Relaxed structures from a DFT study of SiF2 adsorbed on Si-terminated MnP-type RhSi(011) (axes b < a < c)

They can include metastable forms and reference structures, such as a clean host or a free molecule. Learned potentials proposed many of the starting structures, and made any amorphous part.

A slab (F2Rh48Si49), relaxed in rev-vdW-DF2 with the first 48 atoms held:
99
Lattice="13.2151 0 0 -5.5688 11.9845 0 0 0 22.5" pbc="T T F"
Si 12.645 1.027 6
Si 5.431 1.414 6
Si 7.949 4.023 6
Si 0.735 4.41 6
Si 3.253 7.019 6
Si 9.255 7.406 6
Si -1.443 10.016 6
Si 4.559 10.403 6
Rh 10.353 0.718 6.726
Rh 1.421 2.201 6.726
Rh 5.657 3.714 6.726
Rh 9.94 5.197 6.726
Rh 0.961 6.71 6.726
Rh 5.244 8.194 6.726
Rh -3.735 9.707 6.726
Rh 0.548 11.19 6.726
Rh 3.475 0.243 6.992
Rh 7.711 1.756 6.992
Rh -1.221 3.239 6.992
Rh 3.015 4.752 6.992
Rh 7.298 6.235 6.992
Rh -1.681 7.748 6.992
Rh 2.602 9.231 6.992
Rh 6.838 10.744 6.992
Si 3.701 2.543 7.718
Si 9.702 2.93 7.718
Si -0.995 5.539 7.718
Si 5.006 5.926 7.718
Si 7.524 8.535 7.718
Si 0.31 8.922 7.718
Si 2.828 11.531 7.718
Si -4.386 11.918 7.718
Si 0.161 2.173 8.795
Si 6.162 2.559 8.795
Si 8.68 5.169 8.795
Si 1.466 5.556 8.795
Si 3.984 8.165 8.795
Si -3.23 8.552 8.795
Si -0.712 11.161 8.795
Si 5.289 11.548 8.795
Rh 6.848 0.35 9.521
Rh 11.084 1.863 9.521
Rh 2.152 3.346 9.521
Rh 6.388 4.859 9.521
Rh -2.544 6.343 9.521
Rh 1.692 7.856 9.521
Rh 5.975 9.339 9.521
Rh -3.004 10.852 9.521
Rh 4.219 1.393 9.727
Rh 8.445 2.921 9.736
Rh 8.047 7.382 9.734
Rh -0.949 8.92 9.728
Rh 3.349 10.384 9.738
Rh 7.57 11.912 9.739
Rh -0.462 4.423 9.78
Rh 3.744 5.894 9.773
Si -0.268 6.731 10.442
Si 9.123 0.712 10.485
Si 1.935 1.074 10.469
Si 4.449 3.686 10.472
Si 10.451 4.069 10.507
Si 5.763 7.076 10.483
Si 8.252 9.694 10.48
Si 1.059 10.079 10.49
Si 0.902 3.43 11.629
Si 2.326 6.812 11.626
Si 5.62 0.479 11.662
Si 11.696 0.803 11.666
Si 7.013 3.803 11.662
Si 9.448 6.441 11.665
Si 4.745 9.458 11.665
Si -2.375 9.763 11.661
Rh -1.655 7.543 12.239
Rh 3.325 0.15 12.25
Rh 7.704 1.595 12.272
Rh -1.382 3.156 12.316
Rh 7.149 6.166 12.284
Rh 2.444 9.157 12.284
Rh 6.844 10.57 12.268
Rh 2.939 4.592 12.444
Rh 0.721 1.152 12.488
Rh 4.992 2.666 12.516
Rh 9.237 4.164 12.527
Rh 4.543 7.155 12.492
Rh 8.849 8.62 12.495
Rh -0.153 10.159 12.507
Rh 4.135 11.63 12.501
Rh 0.324 5.594 12.606
Si 2.717 2.283 13.038
Si 0.542 7.955 13.031
Si 6.54 8.344 13.04
Si -4.141 10.921 13.039
Si 1.838 11.341 13.048
Si 9.934 1.942 13.066
Si 5.268 4.957 13.058
Si -1.991 5.329 13.097
Si 1.769 5.124 14.383
F 2.312 6.296 15.344
F 1.366 3.985 15.45

A slab (F2Rh48Si49), relaxed in rev-vdW-DF2 with the first 48 atoms held:
99
Lattice="13.2151 0 0 -5.5688 11.9845 0 0 0 22.5" pbc="T T F"
Si 12.645 1.027 6
Si 5.431 1.414 6
Si 7.949 4.023 6
Si 0.735 4.41 6
Si 3.253 7.019 6
Si 9.255 7.406 6
Si -1.443 10.016 6
Si 4.559 10.403 6
Rh 10.353 0.718 6.726
Rh 1.421 2.201 6.726
Rh 5.657 3.714 6.726
Rh 9.94 5.197 6.726
Rh 0.961 6.71 6.726
Rh 5.244 8.194 6.726
Rh -3.735 9.707 6.726
Rh 0.548 11.19 6.726
Rh 3.475 0.243 6.992
Rh 7.711 1.756 6.992
Rh -1.221 3.239 6.992
Rh 3.015 4.752 6.992
Rh 7.298 6.235 6.992
Rh -1.681 7.748 6.992
Rh 2.602 9.231 6.992
Rh 6.838 10.744 6.992
Si 3.701 2.543 7.718
Si 9.702 2.93 7.718
Si -0.995 5.539 7.718
Si 5.006 5.926 7.718
Si 7.524 8.535 7.718
Si 0.31 8.922 7.718
Si 2.828 11.531 7.718
Si -4.386 11.918 7.718
Si 0.161 2.173 8.795
Si 6.162 2.559 8.795
Si 8.68 5.169 8.795
Si 1.466 5.556 8.795
Si 3.984 8.165 8.795
Si -3.23 8.552 8.795
Si -0.712 11.161 8.795
Si 5.289 11.548 8.795
Rh 6.848 0.35 9.521
Rh 11.084 1.863 9.521
Rh 2.152 3.346 9.521
Rh 6.388 4.859 9.521
Rh -2.544 6.343 9.521
Rh 1.692 7.856 9.521
Rh 5.975 9.339 9.521
Rh -3.004 10.852 9.521
Rh 4.22 1.397 9.734
Rh 8.444 2.914 9.729
Rh -0.468 4.395 9.733
Rh 8.045 7.387 9.722
Rh -0.946 8.915 9.736
Rh 3.347 10.38 9.736
Rh 7.571 11.909 9.737
Rh 3.749 5.912 9.783
Si 9.128 0.706 10.482
Si 1.93 1.094 10.484
Si 4.424 3.694 10.485
Si 10.453 4.078 10.483
Si -0.276 6.699 10.477
Si 5.76 7.084 10.473
Si 8.252 9.695 10.484
Si 1.059 10.076 10.495
Si 7.038 3.78 11.623
Si 2.308 6.817 11.613
Si 5.617 0.484 11.659
Si 11.709 0.801 11.665
Si 0.951 3.486 11.671
Si 9.442 6.463 11.652
Si 4.738 9.433 11.679
Si -2.381 9.792 11.668
Rh 7.134 6.181 12.232
Rh 3.318 0.184 12.272
Rh 7.712 1.59 12.267
Rh -1.367 3.178 12.271
Rh -1.686 7.577 12.261
Rh 2.45 9.164 12.297
Rh 6.826 10.56 12.265
Rh 0.721 1.175 12.498
Rh 4.995 2.67 12.516
Rh 9.24 4.171 12.504
Rh 2.965 4.642 12.511
Rh 0.324 5.659 12.511
Rh 8.83 8.635 12.505
Rh -0.155 10.174 12.513
Rh 4.145 11.633 12.497
Rh 4.494 7.111 12.655
Si 9.948 1.957 13.042
Si 5.361 4.913 13.043
Si -1.982 5.351 13.045
Si 0.525 7.968 13.029
Si -4.158 10.944 13.034
Si 1.841 11.346 13.049
Si 2.698 2.344 13.107
Si 6.519 8.334 13.082
Si 3.142 6.096 14.364
F 1.942 6.833 15.174
F 3.938 5.457 15.625
